Relaxed surfaces of BeSiAs2 (I-42d)

Miller indices refer to the conventional cell with roughly a = 5.3 Å, c = 10.6 Å. A slab's termination, or an adsorbate's site, needn't be the most stable one. Unless it was free, the lattice is the bulk crystal's, which may come from another functional.

A (100) slab with CO added as an adsorbate (32 As, 16 Be, 1 C, 1 O and 16 Si atoms), relaxed in r2SCAN with the first 34 atoms held:
66
Lattice="-10.6685 0 0 -5.3343 -10.6453 0 0 0 24.729" pbc="T T F"
As -12.297 -7.232 5.747
As -6.963 -7.232 5.747
As -14.013 -9.113 5.75
As -8.679 -9.113 5.75
Si -10.556 -8.149 7.123
Si -5.222 -8.149 7.123
Si -7.583 -0.161 7.222
Si -2.249 -0.161 7.222
Be -13.018 -5.789 7.298
Be -7.684 -5.789 7.298
Be -11.318 -1.884 7.48
Be -5.983 -1.884 7.48
As -12.069 -3.925 8.227
As -6.734 -3.925 8.227
As -9.311 -6.63 8.442
As -3.977 -6.63 8.442
As -9.404 -1.201 8.399
As -4.07 -1.201 8.399
As -11.866 -9.323 8.707
As -6.532 -9.323 8.707
Si -10.708 -5.25 9.729
Si -5.374 -5.25 9.729
Si -8.111 -2.646 9.74
Si -2.777 -2.646 9.74
Be -13.274 -7.952 9.771
Be -7.94 -7.952 9.771
Be -15.924 -10.632 9.888
Be -10.589 -10.632 9.888
As -14.59 -9.28 11.05
As -9.255 -9.28 11.05
As -12.068 -6.637 11.119
As -6.733 -6.637 11.119
As -6.602 -1.314 11.11
As -1.268 -1.314 11.11
As -9.416 -3.957 11.179
As -4.084 -3.952 11.176
Be -8.086 -5.311 12.341
Be -2.744 -5.3 12.323
Si -13.297 -10.573 12.502
Si -7.961 -10.572 12.499
Si -10.565 -7.97 12.489
Si -5.218 -7.964 12.491
Be -10.73 -2.631 12.46
Be -5.399 -2.631 12.458
As -12.147 -4.004 13.517
As -6.805 -4.006 13.522
As -9.274 -6.532 13.835
As -3.905 -6.506 13.807
As -9.357 -1.309 13.789
As -4.025 -1.308 13.784
As -11.927 -9.254 13.998
As -6.597 -9.249 14
Be -7.35 -7.209 14.749
Be -5.655 -0.472 14.926
Be -0.319 -0.471 14.929
Be -12.773 -7.309 14.963
Si -11.09 -5.481 15.001
Si -5.74 -5.497 14.995
Si -8.112 -2.831 15.107
Si -2.78 -2.825 15.103
As -9.989 -3.793 16.472
As -4.652 -3.799 16.47
As -6.368 -1.916 16.481
As -1.039 -1.912 16.482
C -13.129 -7.553 16.618
O -13.331 -7.631 17.729

A (100) slab with CO added as an adsorbate (32 As, 16 Be, 1 C, 1 O and 16 Si atoms), relaxed in r2SCAN with the first 34 atoms held:
66
Lattice="-10.6685 0 0 -5.3343 -10.6453 0 0 0 24.729" pbc="T T F"
As -12.297 -7.232 5.747
As -6.963 -7.232 5.747
As -14.013 -9.113 5.75
As -8.679 -9.113 5.75
Si -10.556 -8.149 7.123
Si -5.222 -8.149 7.123
Si -7.583 -0.161 7.222
Si -2.249 -0.161 7.222
Be -13.018 -5.789 7.298
Be -7.684 -5.789 7.298
Be -11.318 -1.884 7.48
Be -5.983 -1.884 7.48
As -12.069 -3.925 8.227
As -6.734 -3.925 8.227
As -9.311 -6.63 8.442
As -3.977 -6.63 8.442
As -9.404 -1.201 8.399
As -4.07 -1.201 8.399
As -11.866 -9.323 8.707
As -6.532 -9.323 8.707
Si -10.708 -5.25 9.729
Si -5.374 -5.25 9.729
Si -8.111 -2.646 9.74
Si -2.777 -2.646 9.74
Be -13.274 -7.952 9.771
Be -7.94 -7.952 9.771
Be -15.924 -10.632 9.888
Be -10.589 -10.632 9.888
As -14.59 -9.28 11.05
As -9.255 -9.28 11.05
As -12.068 -6.637 11.119
As -6.733 -6.637 11.119
As -6.602 -1.314 11.11
As -1.268 -1.314 11.11
As -9.412 -3.961 11.184
As -4.062 -3.966 11.192
Be -8.073 -5.306 12.361
Be -2.716 -5.328 12.379
Si -13.303 -10.6 12.465
Si -7.958 -10.573 12.495
Si -10.577 -7.959 12.502
Si -5.251 -7.971 12.461
Be -10.735 -2.641 12.469
Be -5.386 -2.636 12.46
As -6.795 -3.989 13.55
As -12.113 -4.022 13.595
As -3.964 -6.549 13.796
As -9.351 -1.296 13.775
As -3.994 -1.321 13.779
As -9.254 -6.527 13.869
As -11.944 -9.325 13.954
As -6.605 -9.235 13.985
Be -12.972 -7.545 14.827
Be -7.332 -7.198 14.77
Be -5.595 -0.461 14.929
Be -0.291 -0.413 14.918
Si -5.733 -5.478 15.029
Si -10.799 -5.199 15.136
Si -2.734 -2.792 15.145
Si -8.028 -2.717 15.131
C -12.022 -6.572 15.972
As -4.603 -3.773 16.501
As -6.274 -1.859 16.509
As -1.005 -1.794 16.509
As -9.82 -3.549 16.574
O -12.107 -6.655 17.175

A (100) slab with CO added as an adsorbate (32 As, 16 Be, 1 C, 1 O and 16 Si atoms), relaxed in r2SCAN with the first 34 atoms held:
66
Lattice="-10.6685 0 0 -5.3343 -10.6453 0 0 0 24.729" pbc="T T F"
As -12.297 -7.232 5.747
As -6.963 -7.232 5.747
As -14.013 -9.113 5.75
As -8.679 -9.113 5.75
Si -10.556 -8.149 7.123
Si -5.222 -8.149 7.123
Si -7.583 -0.161 7.222
Si -2.249 -0.161 7.222
Be -13.018 -5.789 7.298
Be -7.684 -5.789 7.298
Be -11.318 -1.884 7.48
Be -5.983 -1.884 7.48
As -12.069 -3.925 8.227
As -6.734 -3.925 8.227
As -9.311 -6.63 8.442
As -3.977 -6.63 8.442
As -9.404 -1.201 8.399
As -4.07 -1.201 8.399
As -11.866 -9.323 8.707
As -6.532 -9.323 8.707
Si -10.708 -5.25 9.729
Si -5.374 -5.25 9.729
Si -8.111 -2.646 9.74
Si -2.777 -2.646 9.74
Be -13.274 -7.952 9.771
Be -7.94 -7.952 9.771
Be -15.924 -10.632 9.888
Be -10.589 -10.632 9.888
As -14.59 -9.28 11.05
As -9.255 -9.28 11.05
As -12.068 -6.637 11.119
As -6.733 -6.637 11.119
As -6.602 -1.314 11.11
As -1.268 -1.314 11.11
As -9.414 -3.957 11.179
As -4.08 -3.956 11.177
Be -8.079 -5.308 12.344
Be -2.746 -5.307 12.34
Si -13.291 -10.571 12.499
Si -7.972 -10.584 12.507
Si -10.561 -7.965 12.486
Si -5.226 -7.969 12.486
Be -10.725 -2.626 12.458
Be -5.402 -2.63 12.455
As -12.136 -3.996 13.519
As -6.804 -3.997 13.527
As -9.266 -6.525 13.832
As -3.936 -6.521 13.827
As -9.352 -1.302 13.79
As -4.061 -1.318 13.785
As -6.604 -9.25 13.999
As -11.946 -9.239 13.986
Be -12.687 -7.201 14.734
Be -7.349 -7.206 14.748
Be -0.315 -0.463 14.928
Si -11.085 -5.479 15.009
Si -5.752 -5.484 15.008
Si -8.099 -2.815 15.11
Si -2.78 -2.821 15.1
Be -5.47 -0.272 15.141
C -9.827 -10.069 16.28
As -9.984 -3.783 16.478
As -4.645 -3.804 16.482
As -6.371 -1.941 16.539
As -1.037 -1.905 16.479
O -9.167 -9.579 17.058

A (100) slab (32 As, 16 Be and 16 Si atoms), relaxed in HSE06+D4 with the first 34 atoms held:
64
Lattice="-10.6685 0 0 -5.3343 -10.6453 0 0 0 24.729" pbc="T T F"
As -12.297 -7.232 5.747
As -6.963 -7.232 5.747
As -14.013 -9.113 5.75
As -8.679 -9.113 5.75
Si -10.556 -8.149 7.123
Si -5.222 -8.149 7.123
Si -7.583 -0.161 7.222
Si -2.249 -0.161 7.222
Be -13.018 -5.789 7.298
Be -7.684 -5.789 7.298
Be -11.318 -1.884 7.48
Be -5.983 -1.884 7.48
As -12.069 -3.925 8.227
As -6.734 -3.925 8.227
As -9.311 -6.63 8.442
As -3.977 -6.63 8.442
As -9.404 -1.201 8.399
As -4.07 -1.201 8.399
As -11.866 -9.323 8.707
As -6.532 -9.323 8.707
Si -10.708 -5.25 9.729
Si -5.374 -5.25 9.729
Si -8.111 -2.646 9.74
Si -2.777 -2.646 9.74
Be -13.274 -7.952 9.771
Be -7.94 -7.952 9.771
Be -15.924 -10.632 9.888
Be -10.589 -10.632 9.888
As -14.59 -9.28 11.05
As -9.255 -9.28 11.05
As -12.068 -6.637 11.119
As -6.733 -6.637 11.119
As -6.602 -1.314 11.11
As -1.268 -1.314 11.11
As -9.419 -3.954 11.167
As -4.085 -3.954 11.167
Be -8.092 -5.313 12.297
Be -2.757 -5.313 12.297
Be -10.727 -2.627 12.427
Be -5.393 -2.627 12.427
Si -13.291 -10.569 12.477
Si -7.957 -10.569 12.477
Si -10.562 -7.967 12.465
Si -5.227 -7.967 12.465
As -12.146 -3.999 13.445
As -6.811 -3.999 13.445
As -9.365 -1.305 13.731
As -4.031 -1.305 13.731
As -9.263 -6.517 13.777
As -3.928 -6.517 13.777
As -11.937 -9.245 13.965
As -6.602 -9.245 13.965
Be -12.69 -7.204 14.695
Be -7.356 -7.204 14.695
Si -11.094 -5.481 14.921
Si -5.76 -5.481 14.921
Be -5.656 -0.467 14.865
Be -0.321 -0.467 14.865
Si -8.127 -2.837 15.02
Si -2.793 -2.837 15.02
As -10.004 -3.795 16.373
As -4.67 -3.795 16.373
As -6.383 -1.926 16.383
As -1.049 -1.926 16.383

A (100) slab with CO added as an adsorbate (32 As, 16 Be, 1 C, 1 O and 16 Si atoms), relaxed in HSE06+D4 with the first 34 atoms held:
66
Lattice="-10.6685 0 0 -5.3343 -10.6453 0 0 0 24.729" pbc="T T F"
As -12.297 -7.232 5.747
As -6.963 -7.232 5.747
As -14.013 -9.113 5.75
As -8.679 -9.113 5.75
Si -10.556 -8.149 7.123
Si -5.222 -8.149 7.123
Si -7.583 -0.161 7.222
Si -2.249 -0.161 7.222
Be -13.018 -5.789 7.298
Be -7.684 -5.789 7.298
Be -11.318 -1.884 7.48
Be -5.983 -1.884 7.48
As -12.069 -3.925 8.227
As -6.734 -3.925 8.227
As -9.311 -6.63 8.442
As -3.977 -6.63 8.442
As -9.404 -1.201 8.399
As -4.07 -1.201 8.399
As -11.866 -9.323 8.707
As -6.532 -9.323 8.707
Si -10.708 -5.25 9.729
Si -5.374 -5.25 9.729
Si -8.111 -2.646 9.74
Si -2.777 -2.646 9.74
Be -13.274 -7.952 9.771
Be -7.94 -7.952 9.771
Be -15.924 -10.632 9.888
Be -10.589 -10.632 9.888
As -14.59 -9.28 11.05
As -9.255 -9.28 11.05
As -12.068 -6.637 11.119
As -6.733 -6.637 11.119
As -6.602 -1.314 11.11
As -1.268 -1.314 11.11
As -9.42 -3.954 11.168
As -4.088 -3.948 11.164
Be -8.093 -5.312 12.297
Be -2.75 -5.298 12.277
Be -10.726 -2.627 12.43
Be -5.395 -2.627 12.427
Si -13.292 -10.572 12.476
Si -7.956 -10.57 12.475
Si -10.566 -7.967 12.465
Si -5.221 -7.96 12.464
As -12.148 -4.002 13.441
As -6.808 -4.003 13.445
As -3.9 -6.498 13.747
As -9.359 -1.309 13.733
As -4.028 -1.309 13.729
As -9.267 -6.522 13.78
As -11.927 -9.254 13.958
As -6.595 -9.247 13.961
Be -7.344 -7.2 14.68
Be -12.789 -7.321 14.883
Si -11.091 -5.474 14.921
Si -5.74 -5.488 14.907
Be -5.664 -0.481 14.851
Be -0.33 -0.48 14.852
Si -8.121 -2.842 15.023
Si -2.791 -2.84 15.017
As -9.994 -3.79 16.375
As -4.659 -3.805 16.371
As -6.37 -1.936 16.383
As -1.046 -1.929 16.383
C -13.148 -7.532 16.547
O -13.364 -7.601 17.649
